Relaxed structures from a DFT study of an O vacancy near the interface of amorphous SiO2 on amorphous InGaZnO4

They can include metastable forms and reference structures, such as a clean host or a free molecule. Learned potentials proposed many of the starting structures, and made any amorphous part.

A periodic cell (Ga20In20O149Si35Zn20), relaxed in r2SCAN:
244
Lattice="11 0 0 0 11 0 0 0 26.3236" pbc="T T T"
O 4.754 10.311 0.046
Si 9.307 10.088 0.105
O 7.616 9.988 0.181
O 9.77 0.561 0.411
O 6.722 1.901 0.406
O 1.542 7.499 0.516
Zn 8.84 2.151 0.598
O 4.642 3.76 0.568
Zn 0.464 5.796 0.56
Ga 6.269 0.17 0.746
O 2.157 2.534 0.727
O 2.109 10.457 0.828
In 5.394 5.809 0.928
O 9.563 6.039 0.979
O 6.65 7.468 1.136
O 9.99 9.054 1.181
In 8.637 7.561 1.911
Ga 0.894 8.733 1.913
Zn 2.989 3.894 1.991
O 9.02 3.278 2.141
In 1.903 1.035 2.203
O 1.063 4.765 2.182
O 6.033 10.789 2.505
O 4.274 5.424 2.673
Zn 4.606 9.388 2.722
Ga 10.665 3.652 2.825
O 2.68 8.47 2.845
O 5.956 2.846 3.143
O 10.918 7.513 3.102
O 0.703 10.253 3.173
O 0.415 2.042 3.275
O 3.12 2.532 3.449
Zn 7.826 2.543 3.436
O 3.504 10.943 3.355
Zn 3.642 7 3.746
O 8.114 8.533 3.666
Ga 5.539 4.518 3.772
Zn 7.421 10.302 3.84
O 6.994 5.65 3.893
Zn 0.786 5.945 3.874
In 5.032 1.215 4.057
O 8.513 0.881 4.166
Ga 2.236 9.861 4.157
O 5.102 8.231 4.282
O 10.315 4.607 4.435
In 10.599 0.636 4.603
In 9.913 8.23 4.805
Zn 6.806 7.417 4.857
O 2.372 6.195 4.967
Ga 2.513 2.204 5.176
O 6.207 10.882 5.31
O 1.671 0.56 5.429
O 4.75 4.569 5.425
In 8.354 4.945 5.379
O 7.264 3.15 5.543
O 2.616 9.068 5.733
O 10.045 9.997 5.786
O 8.562 6.966 5.885
O 4.177 1.804 5.967
Zn 5.036 9.334 5.988
O 10.109 1.922 6.221
O 1.8 3.607 6.156
Zn 10.849 3.72 6.197
O 0.174 7.157 6.151
In 7.926 1.212 6.305
Ga 3.125 4.968 6.257
Ga 1.926 7.553 6.509
Ga 5.615 3.503 6.746
O 6.115 7.93 7.011
O 9.463 4.777 7.263
In 2.042 10.545 7.302
O 3.164 6.467 7.42
Ga 9.912 6.677 7.467
O 6.149 1.849 7.585
O 4.22 10.117 7.625
O 6.575 4.88 7.673
Zn 9.874 9.952 7.72
Ga 4.564 0.94 7.753
O 3.952 3.986 7.786
O 7.858 10.643 7.88
Ga 7.391 8.781 8.034
Zn 5.264 6.416 8.086
Zn 10.502 1.765 8.21
O 1.65 8.643 8.23
O 8.599 2.19 8.347
O 9.15 8.197 8.299
O 0.311 0.022 8.406
O 2.835 1.323 8.465
Ga 2.536 3.154 8.594
Ga 7.963 3.963 8.57
O 0.284 6.197 8.745
O 0.687 3.268 8.86
Ga 7.097 1.16 9.221
In 2.164 6.935 9.402
Ga 10.755 4.692 9.619
O 5.183 0.578 9.684
O 4.261 7.242 9.773
O 6.78 8.8 9.792
In 4.743 9.441 9.779
O 6.842 3.047 9.904
O 8.923 4.914 9.873
Zn 0.974 9.634 9.95
O 3.355 3.272 10.394
Zn 5.234 3.831 10.557
O 7.797 0.521 10.835
In 3.296 1.125 10.824
O 6.197 5.66 10.777
O 2.895 10.094 10.76
O 10.384 10.267 10.842
In 8.426 9.465 10.958
O 1.408 8.008 11.127
O 0.448 4.962 11.333
Ga 7.986 5.723 11.274
O 9.815 2.5 11.354
Ga 4.933 6.754 11.503
Zn 1.925 3.742 11.62
Ga 10.637 0.892 11.7
In 7.79 2.445 11.744
O 8.93 7.247 11.717
O 1.352 1.708 11.819
O 4.842 8.524 12.084
O 5.71 2.566 12.267
In 0.204 6.89 12.382
Zn 10.265 3.911 12.63
O 7.88 4.444 12.632
In 2.717 8.959 12.73
O 7.666 9.461 12.947
O 3.61 1.142 12.979
O 4.517 5.572 12.965
O 9.993 0.126 13.339
O 2.222 6.826 13.377
O 5.959 0.175 13.547
Si 5.103 1.556 13.468
O 2.388 4.085 13.472
Zn 8.582 7.869 13.624
Ga 5.809 9.242 13.557
O 10.255 5.559 13.698
O 10.486 8.449 13.658
Zn 7.968 0.194 13.752
O 1.415 10.302 13.756
In 6.141 4.168 13.909
Si 3.082 5.518 13.851
In 1.843 1.882 13.976
O 8.201 2.079 14.051
O 10.833 2.708 14.097
Si 10.869 9.959 14.098
O 6.596 7.715 14.394
O 4.092 9.252 14.5
O 5.166 2.533 14.723
Si 9.474 2.553 14.976
Si 9.763 5.471 15.229
O 3.454 5.587 15.43
O 8.65 6.674 15.421
O 9.084 4.038 15.532
O 6.378 5.287 15.539
Si 6.989 6.737 15.63
O 10.366 10.074 15.654
O 2.119 1.997 15.948
Si 4.068 9.704 16.074
O 9.75 1.575 16.23
O 0.031 5.703 16.171
O 5.404 10.605 16.239
O 2.753 10.515 16.515
O 7.914 10.782 16.459
Si 9.52 0.028 16.643
O 4.421 3.723 17.043
Si 3.607 5.094 16.971
Si 2.478 1.005 17.139
O 6.654 7.402 17.056
O 4.236 8.47 17.087
Si 6.523 0.186 17.233
O 6.328 1.783 17.397
O 2.111 4.932 17.598
Si 0.603 5.504 17.655
Si 4.977 2.525 17.941
O 4.451 6.106 17.926
Si 5.254 7.497 17.875
O 3.801 1.415 18.003
O 1.278 0.947 18.22
O 9.95 10.752 18.164
O 0.593 6.993 18.297
O 10.617 4.534 18.503
O 6.459 10.512 18.704
Si 10.931 0.705 19.047
O 10.076 2.059 19.288
O 5.72 8.068 19.327
O 5.367 3.097 19.412
O 2.615 8.105 19.619
Si 1.172 7.376 19.741
Si 10.348 3.566 19.772
Si 5.866 9.598 19.894
O 4.344 9.972 20.328
O 3.119 3.978 20.418
O 0.282 0.021 20.456
O 0.179 8.386 20.518
O 1.36 6.012 20.572
O 0.658 3.499 20.703
Si 4.702 3.847 20.664
O 9.114 4.109 20.692
O 5.236 5.368 20.859
Si 3.34 8.835 20.879
Si 1.787 4.556 21.099
O 6.732 9.771 21.237
Si 0.613 9.723 21.343
O 2.186 9.592 21.72
O 4.06 7.675 21.765
O 4.963 3.01 22.02
Si 5.019 6.41 22.078
Si 8.823 3.962 22.28
O 6.494 6.952 22.403
O 7.537 3.03 22.531
O 1.948 4.709 22.689
O 10.829 9.823 22.728
O 8.905 8.038 22.838
Si 6.753 10.359 22.77
O 6.071 0.825 22.854
Si 6.106 2.424 22.996
O 10.16 3.414 23
O 8.547 5.408 23.017
O 8.334 10.605 23.087
Si 7.859 6.881 23.222
O 4.389 5.571 23.343
Si 9.431 9.473 23.414
O 6.093 9.353 23.825
Si 2.933 5.071 23.904
O 5.769 2.875 24.517
Si 10.572 3.438 24.573
O 2.362 6.363 24.715
O 0.747 2.357 24.813
O 2.978 3.711 24.795
O 7.578 6.925 24.826
O 9.68 9.413 24.999
O 2.993 0.937 25.132
O 2.821 9.104 25.082
O 10.909 4.932 25.156
O 9.137 3.169 25.321
Si 2.251 2.384 25.435
In 8.703 5.264 25.638
In 6.186 8.464 25.643
Si 2.746 7.591 25.71
Si 3.151 10.49 25.905
Si 5.943 3.216 26.091
O 4.299 7.295 26.187
O 6.871 4.557 26.3

A periodic cell (Ga20In20O149Si35Zn20, charge +2), relaxed in r2SCAN:
244
Lattice="11 0 0 0 11 0 0 0 26.3236" pbc="T T T"
Si 9.342 10.116 0.107
O 4.759 10.28 0.116
O 7.651 9.965 0.22
O 6.737 1.887 0.431
O 9.784 0.576 0.491
Zn 0.476 5.794 0.54
O 1.58 7.479 0.529
Zn 8.852 2.172 0.592
O 4.673 3.746 0.591
O 2.183 2.511 0.75
Ga 6.299 0.151 0.763
In 5.421 5.791 0.91
O 2.103 10.411 0.857
O 9.57 6.044 0.955
O 6.616 7.493 1.162
O 10.053 9.062 1.157
In 8.634 7.61 1.787
Ga 0.945 8.762 1.863
Zn 3.026 3.877 1.976
In 1.929 1.023 2.221
O 9.065 3.279 2.166
O 1.093 4.756 2.179
O 6.07 10.772 2.536
O 4.316 5.407 2.691
Zn 4.649 9.372 2.7
Ga 10.714 3.638 2.834
O 2.788 8.461 2.835
O 0.028 7.538 3.102
O 5.987 2.798 3.21
O 0.755 10.245 3.199
O 0.462 2.037 3.315
Zn 7.862 2.517 3.411
O 3.532 10.946 3.376
O 3.152 2.564 3.497
O 8.169 8.54 3.587
Zn 3.696 6.981 3.748
Ga 5.541 4.476 3.787
Zn 0.854 5.947 3.824
O 7.025 5.569 3.866
Zn 7.468 10.297 3.856
In 5.077 1.161 4.096
Ga 2.293 9.811 4.143
O 8.545 0.884 4.206
O 5.159 8.211 4.34
O 10.404 4.586 4.472
In 10.646 0.629 4.625
Zn 6.873 7.377 4.678
In 9.937 8.223 4.749
O 2.421 6.174 4.98
Ga 2.575 2.203 5.208
In 8.422 4.937 5.344
O 6.26 10.835 5.358
O 1.708 0.584 5.468
O 4.785 4.559 5.477
O 7.315 3.162 5.601
O 2.621 9.041 5.738
O 8.531 6.974 5.821
O 10.063 9.977 5.776
O 4.236 1.801 5.997
O 0.143 7.134 6.123
Zn 5.112 9.257 6.06
O 10.156 1.93 6.246
Zn 10.916 3.721 6.232
In 7.97 1.21 6.322
Ga 3.2 5.017 6.309
O 1.929 3.568 6.364
Ga 1.883 7.531 6.479
Ga 5.706 3.509 6.756
O 9.497 4.8 7.261
O 6.105 7.945 7.26
In 2.067 10.545 7.291
O 2.943 6.395 7.507
Ga 9.908 6.689 7.459
O 6.194 1.834 7.606
O 6.653 4.874 7.718
Zn 9.947 9.922 7.707
O 4.238 10.101 7.652
Ga 4.598 0.926 7.757
O 7.922 10.683 7.921
O 4.112 3.963 7.958
Ga 7.431 8.864 8.112
Zn 10.515 1.759 8.237
O 1.559 8.696 8.183
O 9.163 8.202 8.28
O 0.335 0.041 8.414
O 2.844 1.314 8.428
O 8.638 2.206 8.381
Ga 2.488 3.131 8.441
Zn 5.677 6.46 8.482
Ga 8.044 3.968 8.578
O 0.667 3.3 8.844
O 0.265 6.238 8.775
Ga 7.13 1.196 9.245
In 2.088 7.072 9.374
Ga 10.764 4.719 9.635
O 5.167 0.612 9.691
O 4.134 7.276 9.837
In 4.738 9.477 9.819
O 6.83 3.106 9.892
Zn 5.096 3.804 9.907
O 8.942 4.956 9.885
O 6.783 8.889 9.862
Zn 0.938 9.736 9.973
O 3.261 3.282 10.313
O 6.206 5.905 10.495
O 2.868 10.13 10.73
In 3.278 1.167 10.807
O 10.335 10.35 10.839
O 7.779 0.59 10.868
O 1.36 8.066 11.107
In 8.396 9.557 11.084
Ga 7.939 5.793 11.228
O 0.518 5.015 11.308
O 9.754 2.582 11.367
Ga 4.932 6.797 11.503
Zn 1.932 3.721 11.63
Ga 10.561 0.964 11.736
O 8.895 7.307 11.696
O 1.309 1.73 11.799
In 7.712 2.524 11.791
O 4.821 8.576 12.062
O 5.658 2.508 12.265
In 0.18 6.928 12.375
Zn 10.343 3.933 12.62
O 7.671 4.559 12.571
In 2.7 9.013 12.739
O 3.563 1.082 12.94
O 4.47 5.599 12.871
O 7.655 9.489 13.055
O 9.926 0.148 13.343
O 2.206 6.873 13.332
Si 5.051 1.525 13.454
O 2.364 4.12 13.454
O 5.912 0.154 13.586
Zn 8.555 7.858 13.633
O 10.466 8.477 13.628
Ga 5.774 9.236 13.59
O 10.212 5.573 13.652
O 1.367 10.346 13.714
Si 3.054 5.557 13.812
Zn 7.89 0.221 13.946
In 5.99 4.152 13.869
In 1.825 1.842 13.978
O 8.173 2.13 14.027
O 10.823 2.703 14.068
Si 10.825 9.988 14.085
O 6.487 7.618 14.281
O 4.04 9.242 14.493
O 5.035 2.512 14.704
Si 9.458 2.58 14.955
Si 9.728 5.503 15.201
O 8.585 6.688 15.347
O 3.477 5.61 15.373
O 9.085 4.062 15.507
O 6.359 5.228 15.503
Si 6.911 6.701 15.56
O 10.347 10.089 15.644
O 2.066 2.019 15.938
O 10.978 5.778 16.149
Si 4.017 9.703 16.076
O 9.73 1.593 16.196
O 5.38 10.566 16.226
O 7.882 10.823 16.363
O 2.712 10.544 16.472
Si 9.494 0.052 16.625
Si 3.583 5.1 16.929
O 4.384 3.724 17.008
O 6.576 7.421 16.954
Si 2.432 1.022 17.13
O 4.159 8.473 17.09
Si 6.494 0.185 17.206
O 6.278 1.777 17.358
O 2.073 4.945 17.509
Si 0.573 5.529 17.627
Si 5.212 7.503 17.843
Si 4.939 2.533 17.922
O 4.425 6.103 17.89
O 3.756 1.427 17.988
O 1.221 0.943 18.191
O 9.878 10.783 18.152
O 0.597 7 18.298
O 10.599 4.548 18.475
O 6.489 10.504 18.67
Si 10.881 0.721 19.041
O 10.04 2.083 19.278
O 5.731 8.065 19.277
O 5.348 3.11 19.384
O 2.627 8.086 19.619
Si 1.177 7.372 19.746
Si 10.337 3.589 19.758
Si 5.877 9.591 19.863
O 4.354 9.971 20.281
O 0.242 0.027 20.439
O 3.12 3.986 20.414
O 0.187 8.393 20.512
Si 4.704 3.862 20.649
O 1.352 6.011 20.587
O 0.656 3.499 20.673
O 9.126 4.149 20.706
O 5.235 5.387 20.842
Si 3.349 8.847 20.862
Si 1.782 4.549 21.095
O 6.728 9.754 21.219
Si 0.617 9.736 21.323
O 2.196 9.625 21.685
O 4.083 7.703 21.766
O 4.987 3.034 22.009
Si 5.021 6.418 22.07
Si 8.843 3.972 22.29
O 6.501 6.938 22.424
O 7.558 3.041 22.545
O 1.942 4.67 22.694
O 10.845 9.827 22.719
Si 6.758 10.365 22.744
O 6.078 0.832 22.82
O 8.915 8.042 22.868
Si 6.121 2.428 22.98
O 10.183 3.414 23.001
O 8.565 5.407 23.075
O 8.338 10.611 23.058
Si 7.865 6.887 23.241
O 4.379 5.572 23.329
Si 9.444 9.494 23.4
O 6.098 9.383 23.829
Si 2.936 5.047 23.894
O 5.784 2.851 24.52
Si 10.596 3.417 24.57
O 2.36 6.334 24.721
O 0.764 2.333 24.836
O 2.994 3.695 24.811
O 7.579 6.938 24.852
O 9.702 9.48 24.99
O 2.845 9.083 25.098
O 3.01 0.91 25.178
O 10.93 4.907 25.167
O 9.155 3.152 25.314
Si 2.27 2.366 25.448
In 8.724 5.25 25.594
In 6.177 8.461 25.622
Si 2.767 7.559 25.701
Si 3.161 10.459 25.932
Si 5.965 3.198 26.087
O 4.322 7.26 26.17
O 6.899 4.538 26.304

A periodic cell (Ga20In20O149Si35Zn20, charge +1, net moment 1 μB), relaxed in r2SCAN:
244
Lattice="11 0 0 0 11 0 0 0 26.3236" pbc="T T T"
Si 9.308 10.099 0.109
O 4.736 10.295 0.079
O 7.616 9.989 0.198
O 6.717 1.899 0.41
O 9.773 0.563 0.451
O 1.546 7.491 0.52
Zn 8.831 2.151 0.583
O 4.644 3.76 0.569
Zn 0.465 5.795 0.551
Ga 6.26 0.169 0.743
O 2.148 2.533 0.729
O 2.08 10.442 0.831
In 5.398 5.805 0.915
O 9.564 6.029 0.987
O 6.652 7.464 1.136
O 9.996 9.05 1.17
In 8.637 7.568 1.894
Ga 0.888 8.751 1.889
Zn 2.991 3.893 1.976
O 9.02 3.273 2.135
In 1.871 1.039 2.193
O 1.058 4.768 2.188
O 6.011 10.809 2.508
O 4.269 5.433 2.666
Zn 4.578 9.411 2.695
Ga 10.653 3.665 2.828
O 2.666 8.484 2.84
O 10.913 7.532 3.102
O 5.946 2.861 3.156
O 0.68 10.27 3.174
O 0.422 2.068 3.311
O 3.121 2.539 3.441
Zn 7.81 2.548 3.407
O 3.474 10.956 3.354
Zn 3.633 7.01 3.72
O 8.103 8.549 3.65
Ga 5.519 4.532 3.777
Zn 7.394 10.313 3.832
O 6.974 5.662 3.901
Zn 0.773 5.955 3.85
In 5 1.232 4.047
Ga 2.213 9.868 4.149
O 8.49 0.895 4.168
O 5.082 8.254 4.269
O 10.282 4.63 4.431
In 10.576 0.649 4.605
Zn 6.788 7.439 4.822
In 9.895 8.242 4.792
O 2.354 6.226 4.957
Ga 2.474 2.219 5.152
O 6.178 10.901 5.305
O 1.642 0.578 5.441
O 4.72 4.591 5.426
In 8.328 4.968 5.387
O 7.233 3.177 5.565
O 2.598 9.093 5.732
O 10.036 10.004 5.785
O 8.536 6.995 5.889
O 4.136 1.819 5.966
Zn 5.005 9.352 5.974
O 1.754 3.634 6.099
O 10.072 1.933 6.233
Zn 10.812 3.733 6.184
Ga 3.081 4.972 6.242
O 0.15 7.179 6.155
In 7.894 1.236 6.288
Ga 1.906 7.565 6.465
Ga 5.577 3.52 6.745
O 6.079 7.947 7.003
O 9.442 4.805 7.273
In 1.999 10.569 7.3
O 3.118 6.48 7.413
Ga 9.893 6.699 7.466
O 6.108 1.854 7.574
O 4.189 10.125 7.628
Ga 4.522 0.948 7.732
O 6.535 4.904 7.671
Zn 9.852 9.973 7.711
O 3.897 4.006 7.769
O 7.826 10.653 7.851
Ga 7.366 8.79 8.011
Zn 5.234 6.427 8.053
Zn 10.465 1.792 8.222
O 1.614 8.678 8.222
O 9.129 8.218 8.31
O 0.273 0.046 8.426
O 8.556 2.216 8.361
O 2.813 1.33 8.489
Ga 2.542 3.16 8.641
Ga 7.899 3.979 8.582
O 0.272 6.215 8.754
O 0.69 3.286 8.86
Ga 7.043 1.147 9.175
In 2.15 6.981 9.355
Ga 10.739 4.701 9.61
O 5.157 0.574 9.686
O 4.253 7.235 9.738
O 6.757 8.801 9.77
In 4.724 9.452 9.78
O 6.748 3.061 9.893
O 8.908 4.872 9.89
Zn 0.972 9.636 9.959
O 3.361 3.28 10.434
O 7.787 0.489 10.76
In 3.289 1.124 10.833
Zn 5.237 3.868 10.83
O 6.242 5.675 10.843
O 2.874 10.095 10.764
In 8.428 9.442 10.922
O 10.398 10.226 10.894
O 1.435 7.968 11.112
O 0.427 4.955 11.327
Ga 8.017 5.69 11.323
O 9.852 2.437 11.359
Ga 4.944 6.789 11.466
In 7.822 2.42 11.594
Zn 1.9 3.74 11.63
Ga 10.68 0.851 11.743
O 8.956 7.223 11.713
O 1.374 1.692 11.845
O 4.832 8.562 12.035
O 5.838 2.59 12.377
In 0.204 6.888 12.389
Zn 10.216 3.906 12.627
O 8.059 4.336 12.628
O 4.282 5.612 12.707
In 2.713 8.925 12.753
O 7.685 9.453 12.906
O 3.651 1.218 12.978
O 9.99 0.14 13.388
O 5.99 0.149 13.483
Si 5.152 1.542 13.486
O 2.316 4.108 13.486
O 2.128 6.878 13.472
Ga 5.819 9.234 13.513
Zn 8.586 7.869 13.606
O 10.279 5.559 13.716
O 10.473 8.454 13.658
O 1.413 10.284 13.728
Zn 7.982 0.174 13.755
Si 3.047 5.549 13.799
In 1.895 1.958 13.996
O 10.857 2.718 14.103
Si 10.879 9.95 14.117
O 8.226 2.061 14.203
In 6.762 3.717 14.32
O 6.589 7.682 14.306
O 4.122 9.262 14.477
O 5.277 2.381 14.83
Si 9.572 2.532 15.048
Si 9.772 5.489 15.233
O 3.505 5.59 15.36
O 8.627 6.659 15.393
O 9.062 4.035 15.519
O 6.353 5.274 15.466
Si 6.959 6.726 15.564
O 10.405 10.065 15.679
O 2.114 2.045 15.971
Si 4.098 9.727 16.052
O 0.011 5.694 16.197
O 5.459 10.593 16.219
O 9.859 1.572 16.297
O 2.79 10.567 16.452
O 7.962 10.819 16.462
Si 9.57 0.016 16.681
Si 3.634 5.097 16.905
O 4.461 3.73 17.01
O 6.616 7.418 16.969
Si 2.498 1.026 17.136
O 4.216 8.503 17.082
Si 6.554 0.194 17.232
O 6.357 1.794 17.398
O 2.138 4.926 17.532
Si 0.633 5.491 17.663
Si 5.244 7.514 17.839
Si 4.997 2.539 17.934
O 4.456 6.116 17.873
O 3.825 1.427 17.993
O 1.305 0.923 18.219
O 9.983 10.724 18.199
O 0.624 6.978 18.303
O 10.663 4.507 18.509
O 6.484 10.518 18.698
Si 10.967 0.693 19.069
O 10.104 2.043 19.294
O 5.747 8.067 19.283
O 5.383 3.117 19.4
O 2.639 8.08 19.631
Si 10.377 3.55 19.784
Si 1.19 7.366 19.753
Si 5.884 9.59 19.879
O 4.36 9.958 20.308
O 3.134 3.994 20.406
O 0.327 0.026 20.48
O 0.203 8.391 20.52
O 1.351 6 20.586
O 0.683 3.477 20.719
Si 4.715 3.855 20.66
O 9.137 4.102 20.69
O 5.259 5.371 20.865
Si 3.364 8.825 20.883
Si 1.802 4.548 21.105
O 6.74 9.752 21.23
Si 0.645 9.717 21.358
O 2.217 9.58 21.731
O 4.091 7.674 21.774
O 4.969 3.008 22.011
Si 5.041 6.405 22.089
Si 8.836 3.962 22.277
O 6.513 6.95 22.418
O 7.542 3.04 22.528
O 1.97 4.696 22.695
O 10.856 9.816 22.741
O 6.086 0.824 22.834
O 8.927 8.039 22.845
Si 6.769 10.358 22.757
Si 6.114 2.422 22.985
O 10.169 3.407 22.998
O 8.569 5.407 23.022
O 8.352 10.607 23.06
Si 7.883 6.88 23.227
O 4.407 5.566 23.354
Si 9.447 9.481 23.409
O 6.113 9.368 23.832
Si 2.951 5.059 23.908
O 5.771 2.862 24.511
Si 10.576 3.429 24.57
O 2.371 6.346 24.725
O 0.749 2.347 24.815
O 2.987 3.698 24.802
O 7.6 6.927 24.833
O 9.677 9.442 24.998
O 2.992 0.926 25.149
O 2.816 9.094 25.086
O 10.911 4.922 25.161
O 9.138 3.162 25.314
Si 2.251 2.377 25.436
In 8.71 5.257 25.635
In 6.198 8.458 25.635
Si 2.75 7.58 25.711
Si 3.138 10.477 25.914
Si 5.942 3.212 26.082
O 4.305 7.295 26.19
O 6.872 4.552 26.293

A periodic cell (Ga20In20O149Si35Zn20, charge -1, net moment 1 μB), relaxed in r2SCAN:
244
Lattice="11 0 0 0 11 0 0 0 26.3236" pbc="T T T"
O 4.757 10.335 0.046
Si 9.318 10.096 0.091
O 7.625 10 0.154
O 9.773 0.571 0.4
O 6.728 1.914 0.407
O 1.546 7.507 0.518
Zn 8.845 2.159 0.622
O 4.633 3.76 0.582
Zn 0.47 5.802 0.578
Ga 6.282 0.18 0.747
O 2.148 2.539 0.735
O 2.116 10.468 0.836
In 5.393 5.824 0.952
O 9.574 6.046 1.001
O 6.662 7.48 1.141
O 9.997 9.059 1.166
In 8.647 7.574 1.937
Ga 0.907 8.74 1.927
Zn 2.999 3.9 2.008
In 1.923 1.038 2.223
O 9.039 3.291 2.156
O 1.08 4.775 2.194
O 6.058 10.801 2.506
O 4.283 5.429 2.696
Zn 4.629 9.394 2.726
Ga 10.685 3.662 2.847
O 2.683 8.475 2.854
O 10.927 7.52 3.107
O 5.98 2.869 3.156
O 0.719 10.26 3.187
O 0.434 2.05 3.291
O 3.526 10.939 3.374
O 3.14 2.527 3.455
Zn 7.849 2.567 3.469
O 8.134 8.554 3.692
Ga 5.565 4.541 3.79
Zn 3.654 7.014 3.766
Zn 7.449 10.328 3.848
O 7.016 5.68 3.914
Zn 0.81 5.96 3.895
In 5.055 1.23 4.062
O 8.543 0.901 4.185
Ga 2.253 9.859 4.179
O 5.112 8.25 4.285
O 10.342 4.618 4.457
In 10.625 0.646 4.627
In 9.942 8.242 4.821
Zn 6.826 7.444 4.884
O 2.396 6.194 4.978
Ga 2.539 2.198 5.19
O 6.237 10.906 5.314
O 1.701 0.554 5.447
O 4.778 4.585 5.444
In 8.386 4.971 5.395
O 7.301 3.177 5.555
O 2.628 9.056 5.754
O 10.083 10.005 5.805
O 8.608 6.98 5.91
O 4.204 1.813 5.976
Zn 5.054 9.372 5.977
O 1.818 3.608 6.142
O 10.137 1.934 6.243
Zn 10.874 3.733 6.229
O 0.207 7.168 6.164
In 7.951 1.24 6.33
Ga 3.14 4.963 6.266
Ga 1.948 7.551 6.577
Ga 5.638 3.527 6.766
O 6.182 7.965 6.943
O 9.488 4.795 7.295
In 2.091 10.53 7.323
O 3.161 6.427 7.442
Ga 9.959 6.699 7.493
O 6.186 1.886 7.601
O 4.261 10.156 7.613
O 6.603 4.91 7.68
Zn 9.912 9.979 7.737
Ga 4.601 0.973 7.781
O 3.964 3.962 7.792
O 7.912 10.676 7.884
Ga 7.431 8.823 7.989
Zn 5.338 6.48 8.074
Zn 10.537 1.774 8.23
O 9.18 8.222 8.306
O 1.71 8.618 8.273
O 0.362 0.033 8.411
O 8.637 2.205 8.373
O 2.852 1.32 8.475
Ga 2.552 3.148 8.621
Ga 8.001 3.985 8.576
O 0.703 3.31 8.816
O 0.322 6.228 8.763
Ga 7.131 1.193 9.287
In 2.272 6.884 9.493
Ga 10.775 4.719 9.627
O 4.394 7.449 9.562
O 5.232 0.612 9.683
O 6.816 8.859 9.735
In 4.785 9.512 9.799
O 6.889 3.069 9.913
O 8.93 4.924 9.914
Zn 0.983 9.602 9.942
O 3.364 3.224 10.399
Zn 5.243 3.771 10.537
O 6.093 5.653 10.716
O 2.908 10.099 10.734
In 3.15 1.147 10.848
O 10.348 10.231 10.766
O 7.849 0.568 10.916
In 8.43 9.438 10.908
O 1.362 8.039 11.149
Zn 2.538 4.795 11.331
O 0.535 5.016 11.298
Ga 7.886 5.741 11.259
Ga 4.668 6.647 11.348
O 9.87 2.509 11.355
Ga 10.589 0.83 11.682
O 8.883 7.237 11.678
In 7.858 2.577 11.781
O 1.296 1.502 11.855
O 4.76 8.439 12.045
O 5.737 2.564 12.247
In 0.135 6.898 12.364
Zn 10.697 3.812 12.567
O 7.727 4.543 12.66
In 2.693 8.936 12.711
O 7.571 9.395 12.834
O 3.627 1.155 12.948
O 4.545 5.667 13.122
O 9.95 0.037 13.303
O 2.394 4.204 13.313
Si 5.126 1.552 13.43
O 2.179 6.875 13.435
O 5.936 0.143 13.518
Zn 7.928 0.177 13.51
Ga 5.759 9.178 13.5
O 10.266 5.475 13.646
Zn 8.493 7.838 13.59
O 10.377 8.386 13.665
In 1.92 2.056 13.85
O 1.373 10.143 13.771
In 6.041 4.224 13.915
Si 3.066 5.589 13.903
O 8.228 2.038 13.964
O 10.872 2.663 14.111
Si 10.824 9.886 14.092
O 6.613 7.741 14.452
O 4.089 9.241 14.482
O 5.16 2.523 14.697
Si 9.471 2.509 14.92
Si 9.754 5.408 15.17
O 8.645 6.606 15.405
O 9.065 3.983 15.485
O 3.35 5.579 15.493
O 6.333 5.289 15.585
O 10.313 10.022 15.643
Si 6.994 6.716 15.658
O 2.2 2.012 15.836
Si 4.064 9.707 16.048
O 0.017 5.624 16.142
O 9.711 1.532 16.183
O 5.378 10.632 16.233
O 2.741 10.508 16.492
O 7.886 10.744 16.531
Si 9.489 10.994 16.626
Si 2.482 1.027 17.049
Si 3.566 5.096 17.023
O 4.406 3.74 17.064
O 6.67 7.374 17.097
O 4.252 8.471 17.061
Si 6.491 0.191 17.242
O 6.314 1.793 17.401
Si 0.559 5.471 17.641
O 2.076 4.91 17.662
Si 4.957 2.521 17.939
Si 5.249 7.498 17.875
O 3.777 1.417 17.968
O 4.414 6.123 17.956
O 1.246 1.029 18.096
O 9.972 10.738 18.141
O 0.537 6.969 18.271
O 10.571 4.514 18.502
O 6.378 10.54 18.724
Si 10.957 0.711 18.985
O 10.074 2.034 19.295
O 5.688 8.078 19.334
O 5.326 3.071 19.426
O 2.563 8.084 19.601
Si 1.11 7.369 19.713
Si 10.332 3.544 19.773
Si 5.809 9.607 19.905
O 4.282 9.951 20.346
O 0.395 0.02 20.37
O 3.109 4.042 20.431
O 0.119 8.398 20.471
O 1.282 6.023 20.579
O 0.65 3.499 20.699
Si 4.687 3.846 20.674
O 9.093 4.072 20.694
O 5.281 5.344 20.871
Si 3.294 8.79 20.873
Si 1.755 4.579 21.102
O 6.679 9.784 21.247
Si 0.59 9.722 21.296
O 4.032 7.626 21.736
O 2.137 9.511 21.741
O 4.926 3.003 22.031
Si 5.019 6.392 22.078
Si 8.8 3.955 22.283
O 6.475 6.968 22.424
O 7.506 3.032 22.543
O 10.758 9.889 22.646
O 1.918 4.728 22.694
O 8.891 8.052 22.83
Si 6.702 10.361 22.783
O 6.027 0.83 22.872
Si 6.073 2.428 23.01
O 10.135 3.413 23.01
O 8.533 5.417 22.982
O 8.28 10.61 23.105
Si 7.856 6.884 23.221
O 4.376 5.554 23.334
Si 9.404 9.496 23.396
O 6.042 9.35 23.83
Si 2.915 5.079 23.905
O 5.744 2.883 24.529
Si 10.558 3.449 24.583
O 2.361 6.384 24.706
O 0.735 2.368 24.818
O 2.957 3.723 24.8
O 7.594 6.929 24.826
O 9.705 9.444 24.973
O 2.981 0.948 25.132
O 2.822 9.117 25.088
O 10.903 4.944 25.158
O 9.129 3.182 25.339
Si 2.237 2.393 25.446
In 8.699 5.275 25.673
Si 2.748 7.602 25.714
In 6.186 8.468 25.651
Si 3.154 10.505 25.912
Si 5.934 3.225 26.104
O 4.299 7.3 26.188
O 6.856 4.571 26.3
